Relaxed structures: amorphous Hf50Si36Ti14 oxide

A learned potential made each cell by melting and quenching, and DFT then relaxed it at 0 K.

A cell of the glass, with its volume free (Hf17O68Si12Ti5), relaxed in r2SCAN+rVV10:
102
Lattice="11.0287 0 0 0 11.0287 0 0 0 11.0287" pbc="T T T"
Si 9.15 5.84 0.001
O 2.907 1.948 0.266
Si 10.72 3.452 0.475
Hf 3.4 8.539 0.593
O 1.541 7.451 0.789
O 3.081 5.348 0.861
O 9.747 4.665 1.029
O 5.042 7.265 0.993
O 8.48 6.74 1.185
Si 5.655 3.513 1.343
O 6.168 5.086 1.281
O 1.89 9.939 1.305
Hf 8.028 9.002 1.413
O 9.929 9.3 1.461
O 0.351 2.612 1.647
Hf 2.431 3.48 1.562
O 7.477 10.855 1.737
O 6.867 2.521 1.77
Hf 3.166 0.366 1.979
O 5.039 0.8 2
Hf 0.563 8.671 2.166
O 4.352 3.524 2.295
O 4.162 9.279 2.3
Si 6.582 1.006 2.369
Ti 5.949 6.597 2.535
O 6.913 8.02 2.825
O 2.268 1.883 2.886
Hf 9.284 5.512 2.996
O 10.636 7.021 2.998
O 1.649 4.485 3.229
O 9.864 3.769 3.434
O 10.293 0.926 3.748
Hf 0.402 2.556 3.754
O 7.348 5.428 3.755
O 4.542 6.737 3.797
O 2.019 7.673 3.796
O 6.765 0.991 3.986
O 2.943 10.613 3.961
Hf 4.081 8.87 4.204
O 10.955 9.414 4.154
Hf 2.737 5.724 4.252
O 8.441 10.165 4.73
Si 10 10.682 4.675
O 5.757 9.706 4.884
O 5.983 3.557 5.025
O 9.904 5.859 5.025
Hf 0.21 7.436 4.972
Si 6.947 10.8 5.039
Si 7.12 4.681 5.219
O 1.546 1.595 5.305
O 3.291 4.252 5.573
Ti 2.737 0.223 5.699
O 0.117 3.58 5.739
O 8.433 3.898 5.814
O 1.521 6.128 5.843
O 4.198 1.218 5.914
Ti 4.593 2.994 6.01
O 3.051 9.193 6.012
Si 9.884 4.572 6.131
O 10.413 0.099 6.199
O 6.76 5.743 6.369
O 6.926 0.445 6.546
O 10.605 8.316 6.673
Hf 0.654 1.997 7.105
O 3.774 6.678 7.179
O 1.734 0.119 7.342
Hf 2.763 4.996 7.507
O 9.772 5.543 7.463
Ti 3.183 8.297 7.648
O 4.625 3.533 7.701
Hf 0.089 10.059 7.793
O 10.08 3.06 7.851
Si 7.371 0.317 8.086
O 2.052 2.997 8.088
O 8.48 10.141 8.129
Hf 7.531 5.852 8.207
O 1.463 8.523 8.309
O 4.48 9.322 8.335
Hf 10.782 7.076 8.397
O 8.501 7.545 8.411
O 10.698 0.847 8.744
O 8.074 1.637 8.703
O 1.324 5.879 8.662
O 3.979 0.919 8.813
Si 9.601 2.053 9.001
O 5.939 6.307 9.152
Si 8.638 8.947 9.217
O 6.271 10.952 9.18
Si 4.696 10.601 9.294
O 10.265 8.974 9.377
Hf 3.605 2.674 9.537
O 3.351 4.785 9.479
O 8.257 5.096 9.933
O 3.348 7.2 10.049
O 10.475 6.478 10.336
O 9.823 2.602 10.493
O 7.721 8.96 10.5
Hf 4.85 5.706 10.639
Ti 1.858 6.008 10.6
O 5.164 3.472 10.77
O 4.148 10.168 10.756
O 1.041 4.208 10.956

A cell of the glass, with its volume free (Hf17O68Si12Ti5), relaxed in r2SCAN+rVV10:
102
Lattice="11.214 0 0 0 11.214 0 0 0 11.214" pbc="T T T"
O 6.414 10.556 0.023
O 2.187 1.905 0.131
O 2.199 4.554 0.342
O 10.185 5.04 0.291
O 9.081 10.413 0.267
O 10.235 1.939 0.439
Hf 0.345 3.54 0.358
O 6.652 7.698 0.745
Hf 10.417 8.913 0.66
O 2.652 10.385 0.848
O 5.638 1.752 0.948
O 7.605 3.552 0.919
O 0.246 10.832 0.907
O 3.93 8.072 0.98
Hf 7.472 9.517 1.367
Hf 8.101 5.985 1.474
O 8.955 7.864 1.53
O 4.359 4.03 1.684
Si 6.93 2.323 1.869
O 7.925 1.102 2.009
Hf 9.93 0.75 2.147
O 0.862 3.473 2.322
Ti 1.47 10.131 2.32
O 0.354 8.681 2.371
Hf 2.555 4.685 2.461
O 6.434 5.556 2.469
Si 3.584 7.836 2.51
O 2.566 6.593 2.56
O 6.229 9.909 2.793
O 9.164 10.119 2.811
Si 5.434 4.394 2.931
O 9.211 5.487 3.017
O 6.307 3.027 3.176
O 2.804 9.118 3.255
O 4.898 7.695 3.435
O 0.345 11.072 3.386
O 10.07 2.118 3.521
Si 5.785 8.968 4.01
O 4.319 4.66 4.089
Hf 10.438 9.429 4.196
Hf 0.368 3.024 4.348
O 1.745 4.551 4.365
Si 9.394 6.091 4.487
O 10.013 7.571 4.516
O 7.136 8.336 4.634
O 1.768 1.643 4.693
O 4.85 9.692 5.079
O 10.494 5.103 5.191
O 8.052 6.06 5.41
Hf 3.077 8.852 5.428
O 3.035 6.948 5.505
O 1.1 9.493 5.522
Hf 3.087 4.959 5.823
Si 7.316 7.406 5.967
O 9.997 10.333 5.964
Si 2.431 1.495 6.181
O 11.092 3.207 6.468
O 3.589 0.469 6.62
O 2.748 3.021 6.603
O 5.917 7.154 6.711
Si 10.926 4.848 6.751
O 1.101 0.763 7.036
O 8.289 8.247 6.955
Ti 0.215 10.188 6.96
O 1.247 5.295 7.095
O 3.543 9.021 7.351
O 3.712 5.517 7.682
O 9.866 5.326 7.85
O 6.357 10.565 7.88
Hf 4.526 7.308 8.149
O 0.329 8.703 8.076
Hf 0.169 2.194 8.232
Ti 7.828 9.534 8.155
Hf 4.395 10.733 8.248
O 9.541 1.894 8.432
O 9.287 10.438 8.698
Hf 2.158 5.223 9.036
O 3.176 3.551 9.313
Si 0.177 7.861 9.437
O 0.498 3.712 9.497
O 0.399 6.259 9.471
O 2.861 7.098 9.524
O 4.713 9.065 9.476
O 2.643 10.661 9.509
O 0.234 0.66 9.633
O 5.617 6.562 9.628
O 7.401 8.549 9.593
O 8.574 3.941 9.671
Ti 9.64 5.496 9.761
O 4.776 1.048 9.859
Hf 9.413 0.707 10.012
O 9.922 7.808 10.152
O 7.43 1.633 10.307
O 5.798 3.7 10.257
Si 6.8 7.292 10.379
Si 7.333 3.353 10.474
O 7.988 6.139 10.586
Hf 3.119 8.824 10.601
O 0.965 8.659 10.659
Ti 1.669 0.267 10.839
Si 6.03 0.81 10.843
Hf 3.97 3.07 10.94

A cell of the glass, with its volume free (Hf17O66Si12Ti4), relaxed in r2SCAN+rVV10:
99
Lattice="10.8769 0 0 0 10.8769 0 0 0 10.8769" pbc="T T T"
O 7.847 4.377 0.179
Si 1.172 5.11 0.215
Si 6.906 7.692 0.21
Ti 1.123 0.618 0.459
Hf 9.347 3.16 0.59
Si 3.957 7.436 0.556
O 7.832 1.454 0.685
O 3.462 2.736 0.724
O 5.461 8.025 0.841
O 2.917 8.678 0.848
O 10.253 7.902 0.914
O 0.144 1.994 0.995
O 7.859 7.068 1.376
O 3.654 6.212 1.526
O 1.521 4.689 1.714
Si 9.144 7.958 2.041
O 5.692 2.373 2.062
O 9.967 4.639 2.067
Si 7.187 1.84 2.189
Si 4.098 2.65 2.183
O 1.47 10.802 2.159
O 8.721 9.445 2.481
O 8.264 3.013 2.58
Hf 8.084 5.238 2.791
Hf 2.45 9.04 2.782
O 6.162 5.294 2.887
Si 0.47 4.556 2.951
O 3.503 1.378 3.112
O 3.67 3.845 3.147
O 7.356 0.683 3.244
O 0.812 8.24 3.176
O 9.235 6.937 3.325
Hf 4.348 5.66 3.365
O 4.954 9.994 3.499
O 0.405 3.085 3.694
O 3.9 7.765 3.659
Hf 1.149 1.165 3.853
O 0.688 5.602 4.126
Ti 8.645 10.444 4.054
Si 4.093 0.303 4.236
O 10.06 0.869 4.168
Si 5.084 8.615 4.449
O 6.487 7.802 4.517
O 2.608 10.43 4.454
O 8.565 4.602 4.604
Hf 10.843 7.376 4.786
Hf 9.344 2.879 4.901
O 9.537 9.004 4.945
O 4.272 5.596 5.361
O 7.439 10.068 5.42
O 4.848 0.929 5.468
O 1.451 1.524 5.741
Ti 7.843 8.333 5.758
O 7.962 1.795 5.906
O 1.402 8.119 5.88
O 4.546 9.025 5.899
O 5.297 3.439 6.303
O 9.415 6.912 6.336
Si 4.644 4.854 6.723
O 10.058 3.134 6.774
Hf 6.017 1.782 6.85
Hf 2.792 8.946 6.929
Si 1.27 1.104 7.299
O 3.675 7.115 7.36
O 7.095 8.205 7.368
O 10.633 0.542 7.524
O 5.843 5.607 7.617
O 2.408 10.848 7.649
Hf 8.924 1.567 7.764
O 3.427 4.564 7.818
Si 9.789 6.457 7.848
O 0.481 5.759 7.878
O 1.504 2.444 8.248
O 7.27 2.918 8.173
Hf 5.463 7.543 8.262
O 7.41 0.354 8.364
O 4.56 1.575 8.374
O 8.977 5.161 8.392
Hf 0.019 3.83 8.531
O 4.448 9.337 8.529
O 1.75 8.249 8.646
Hf 2.438 6.281 8.687
O 9.793 7.708 8.862
Ti 3.922 0.052 9.222
Hf 7.019 4.615 9.221
O 9.614 2.488 9.447
Hf 3.584 3.046 9.594
O 5.254 3.926 9.825
O 6.71 6.735 9.791
O 2.089 4.454 9.885
O 4.004 6.932 9.873
Hf 0.278 8.369 10.09
O 2.588 0.87 10.187
Hf 7.1 0.05 10.277
O 0.138 10.329 10.439
O 5.223 0.115 10.544
O 10.641 4.515 10.522
O 1.35 6.634 10.587
O 7.578 9.082 10.606

A cell of the glass, with its volume free (Hf16O66Si12Ti5), relaxed in r2SCAN+rVV10:
99
Lattice="10.8834 0 0 0 10.8834 0 0 0 10.8834" pbc="T T T"
Ti 10.229 3.78 0.238
O 6.778 6.27 0.497
Hf 10.489 6.973 0.455
Si 3.068 7.635 0.693
O 8.779 7.939 0.764
O 2.56 9.199 0.814
O 6.365 8.922 0.927
O 2.578 2.275 1.018
O 1.727 6.715 1.017
Si 1.148 9.972 0.999
Si 3.559 3.601 1.233
Si 7.27 7.601 1.23
O 8.48 3.525 1.436
Hf 6.859 2.352 1.619
O 5.066 3.143 1.575
O 10.542 5.25 1.707
O 6.967 0.297 1.759
O 10.869 2.656 1.832
O 0.197 8.902 1.849
O 4.122 7.204 1.873
O 1.256 0.274 2.066
Si 1.383 1.874 2.052
O 2.738 4.354 2.439
Ti 1.255 5.661 2.682
O 7.129 7.735 2.893
Hf 5.918 9.757 2.876
O 4.35 0.008 3.01
Hf 9.412 3.991 3.24
Si 4.284 6.767 3.439
O 0.287 6.983 3.434
Si 0.455 8.576 3.507
O 1.921 2.039 3.588
O 7.271 2.798 3.588
O 8.287 5.527 3.703
O 5.621 5.858 3.724
O 0.573 4.413 3.871
O 1.924 8.927 4.039
O 2.932 6.1 4.063
Si 7.098 6.536 4.073
O 4.592 8.22 4.175
O 4.259 3.051 4.306
Hf 3.492 0.98 4.463
O 10.183 9.166 4.463
O 6.773 10.271 4.509
Hf 2.402 3.813 4.567
Hf 6.079 2.989 5.13
O 9.452 3.266 5.108
O 9.733 0.664 5.412
O 7.192 7.175 5.537
Hf 3.121 8.492 5.637
O 5.137 1.243 5.65
O 2.906 10.484 5.812
Si 9.188 2.019 6.044
O 2.383 2.071 6.003
Ti 9.958 9.843 6.135
O 5.977 4.599 6.25
O 1.634 7.166 6.208
O 7.529 1.873 6.37
O 2.016 4.501 6.356
Hf 6.426 10.766 6.354
O 3.981 6.483 6.573
O 8.169 9.717 6.784
Si 2.416 5.916 6.914
O 5.269 9.141 6.904
Ti 2.108 0.822 7.24
O 10.563 8.473 7.193
Si 5.097 5.442 7.3
Hf 7.257 7.949 7.391
O 0.444 10.863 7.399
O 9.623 2.124 7.615
O 2.683 8.72 7.843
O 4.045 4.519 8.047
O 6.011 6.419 8.225
Ti 1.068 7.828 8.154
O 3.631 0.165 8.291
O 6.089 0.995 8.269
O 1.843 6.001 8.436
O 8.533 7.019 8.467
O 1.545 1.954 8.661
Hf 7.838 2.134 8.76
O 7.301 3.977 8.88
Hf 4.444 9.106 8.915
Hf 10.632 0.902 9.147
O 6.529 9.022 9.109
Si 4.697 1.048 9.181
Hf 2.622 3.795 9.271
O 8.676 0.12 9.385
O 4.099 2.416 9.599
Hf 7.609 5.738 9.626
O 0.424 7.905 9.838
O 9.58 2.435 10.044
O 3.847 7.675 10.163
O 0.881 4.009 10.337
O 4.978 10.709 10.268
O 9.475 5.449 10.388
O 0.536 10.615 10.543
O 6.935 1.69 10.555
Hf 7.055 10.485 10.554
O 3.472 4.588 10.856

A cell of the glass, with its volume free (Hf17O68Si12Ti5), relaxed in r2SCAN+rVV10:
102
Lattice="10.9868 0 0 0 10.9868 0 0 0 10.9868" pbc="T T T"
O 5.263 10.537 0.094
O 0.324 7.999 0.226
O 1.412 2.646 0.421
Hf 7.886 5.536 0.557
O 3.693 5.065 0.793
O 4.064 2.279 0.914
O 10.062 5.788 0.927
O 2.862 8.426 0.872
O 7.255 1.127 1.111
O 6.477 4.025 1.257
O 7.06 7.014 1.474
Si 1.378 8.183 1.492
Hf 5.254 0.904 1.738
Si 0.765 2.793 1.922
O 10.178 3.275 2.04
Hf 8.096 2.822 2.087
O 1.296 6.747 2.32
O 0.957 9.482 2.322
O 0.997 1.394 2.627
O 1.351 4.201 2.58
O 8.392 4.864 2.585
Hf 3.122 5.479 2.599
O 3.676 0.222 2.768
Hf 10.481 5.337 2.821
O 4.883 6.392 3.123
O 5.909 10.155 3.105
O 5.937 1.945 3.322
Hf 7.015 6.444 3.321
O 8.542 1.607 3.546
O 9.164 7.051 3.466
Hf 1.691 10.806 3.588
O 3.991 4.135 3.884
O 8.739 9.686 3.854
Si 4.473 10.291 3.934
Hf 7.409 0.189 4.22
O 3.214 9.418 4.329
Si 9.511 8.363 4.403
O 6.519 4.882 4.528
O 2.741 1.709 4.646
O 2.765 6.449 4.65
O 0.162 8.333 4.589
Hf 4.688 2.516 4.922
O 0.143 5.605 4.856
O 6.247 7.457 4.945
O 0.282 3.044 4.993
O 5.047 0.274 5.151
Hf 4.704 5.844 5.152
O 0.61 10.964 5.222
O 8.969 4.284 5.378
Ti 1.317 7.202 5.406
Si 1.737 2.586 5.572
Si 10.526 4.314 5.699
O 6.914 2.153 5.864
O 8.921 8.036 5.887
O 2.561 3.872 6.053
O 7.523 10.457 6.151
O 5.07 4.088 6.338
Hf 7.217 4.233 6.309
Hf 7.097 8.369 6.493
O 2.113 8.541 6.565
Si 0.334 0.552 6.695
O 5.13 9.187 6.703
O 9.808 1.1 6.784
O 1.393 1.774 6.959
O 4.267 1.804 6.976
O 4.251 6.706 7.047
Ti 4.872 0.083 7.228
O 6.779 6.07 7.178
O 0.667 6.778 7.205
Hf 7.958 1.174 7.282
O 10.755 4.381 7.295
Ti 3.702 8.366 7.605
Hf 3.516 3.603 7.826
O 0.617 10.443 7.836
Ti 0.777 8.678 8.035
O 7.896 3.344 8.061
Si 0.688 5.421 8.136
O 6.361 0.243 8.338
O 3.718 10.338 8.373
O 2.105 4.841 8.473
O 7.29 8.142 8.498
Ti 5.654 6.407 8.669
O 10.005 8.508 8.662
O 4.718 4.805 8.877
O 2.169 8.487 9.126
O 4.672 7.941 9.268
O 8.506 1.339 9.36
Si 8.591 8.429 9.412
O 0.009 5.861 9.519
O 3.406 2.656 9.62
Si 7.868 2.85 9.62
O 6.315 2.471 9.983
O 6.484 5.611 10.117
Hf 7.035 0.186 10.301
O 8.865 7.087 10.333
Hf 3.549 9.55 10.382
O 8.256 9.67 10.364
Si 10.457 6.761 10.696
O 2.623 0.294 10.797
O 8.613 3.609 10.817
Hf 5.019 4.002 10.809
Si 2.759 1.894 10.897

A cell of the glass, with its volume free (Hf17O66Si12Ti4), relaxed in r2SCAN+rVV10:
99
Lattice="11.0733 0 0 0 11.0733 0 0 0 11.0733" pbc="T T T"
O 8.441 4.834 0.299
Hf 7.965 2.535 0.445
Si 10.103 4.68 0.704
O 10.799 8.789 0.657
O 4.553 2.131 0.769
Si 9.257 9.329 0.841
O 1.443 3.582 0.989
O 6.305 6.267 1.009
O 9.827 3.199 1.36
O 3.374 6.454 1.518
O 8.382 8.168 1.452
O 0.704 1.191 1.796
Hf 0.794 10.37 1.756
O 10.13 5.795 1.856
Hf 8.17 6.291 1.986
O 9.6 10.485 1.988
Si 4.316 1.895 2.324
Si 1.334 2.601 2.275
O 7.85 1.879 2.372
Hf 4.975 6.915 2.534
O 2.544 10.105 2.561
O 4.967 0.468 2.783
O 2.838 2.269 2.811
O 7.771 4.569 3.044
O 5.359 2.77 3.317
O 4.648 8.701 3.307
O 0.392 3.19 3.446
O 7.008 7.286 3.425
Hf 9.44 3.159 3.457
O 0.075 9.381 3.618
O 7.452 10.146 3.6
Hf 6.63 0.983 3.706
Si 3.317 9.455 3.823
O 4.916 5.545 3.874
Ti 9.466 10.182 3.903
O 9.846 1.201 4.061
Hf 6.266 4.219 4.29
Si 7.308 8.614 4.307
O 11.056 6.908 4.386
O 2.324 8.279 4.399
Si 0.742 8.29 4.72
O 8.896 8.607 4.736
O 9.655 4.605 4.823
O 1.192 0.422 4.926
O 7.52 2.541 4.92
O 3.576 10.516 5.078
Si 10.82 0.967 5.375
Si 10.738 5.66 5.387
O 3.047 2.117 5.643
O 1.123 4.968 5.554
O 6.347 8.693 5.555
Si 2.603 0.574 5.76
O 6.22 0.609 5.769
O 9.885 10.746 5.784
O 0.467 8.776 6.222
O 6.159 4.127 6.314
O 0.001 2.163 6.431
Hf 1.947 3.569 6.532
Ti 6.866 2.103 6.764
O 10.19 6.27 6.803
Hf 6.216 10.008 7.009
O 3.586 4.439 7.176
O 2.313 0.362 7.347
Hf 10.047 9.362 7.394
O 8.413 1.653 7.494
Si 5.116 4.288 7.593
O 8.046 9.682 7.735
O 4.879 8.968 7.96
O 5.501 2.756 8.115
O 0.888 3.891 8.228
O 6.289 0.477 8.409
Hf 10.293 2.405 8.379
O 9.221 4.047 8.368
O 10.318 10.998 8.446
O 5.601 5.404 8.621
Hf 9.908 5.829 8.702
O 10.618 8.034 8.921
O 2.186 9.261 8.915
Hf 8.184 0.21 9.269
Hf 2.099 0.474 9.316
O 8.19 6.487 9.337
Ti 3.923 9.131 9.41
O 3.184 2.254 9.538
O 0.702 1.873 9.703
O 4.06 10.922 9.923
Hf 5.2 1.707 9.967
O 9.14 1.861 10.041
Hf 1.801 3.662 10.115
Ti 0.788 8.649 10.123
O 3.131 5.15 10.244
Hf 6.74 5.48 10.216
O 10.93 4.914 10.405
O 4.234 7.638 10.448
O 6.46 3.475 10.51
O 8.668 9.883 10.555
O 1.657 7.24 10.727
O 6.928 0.923 10.829
O 1.357 10.398 10.88
Si 3.118 6.559 11.011
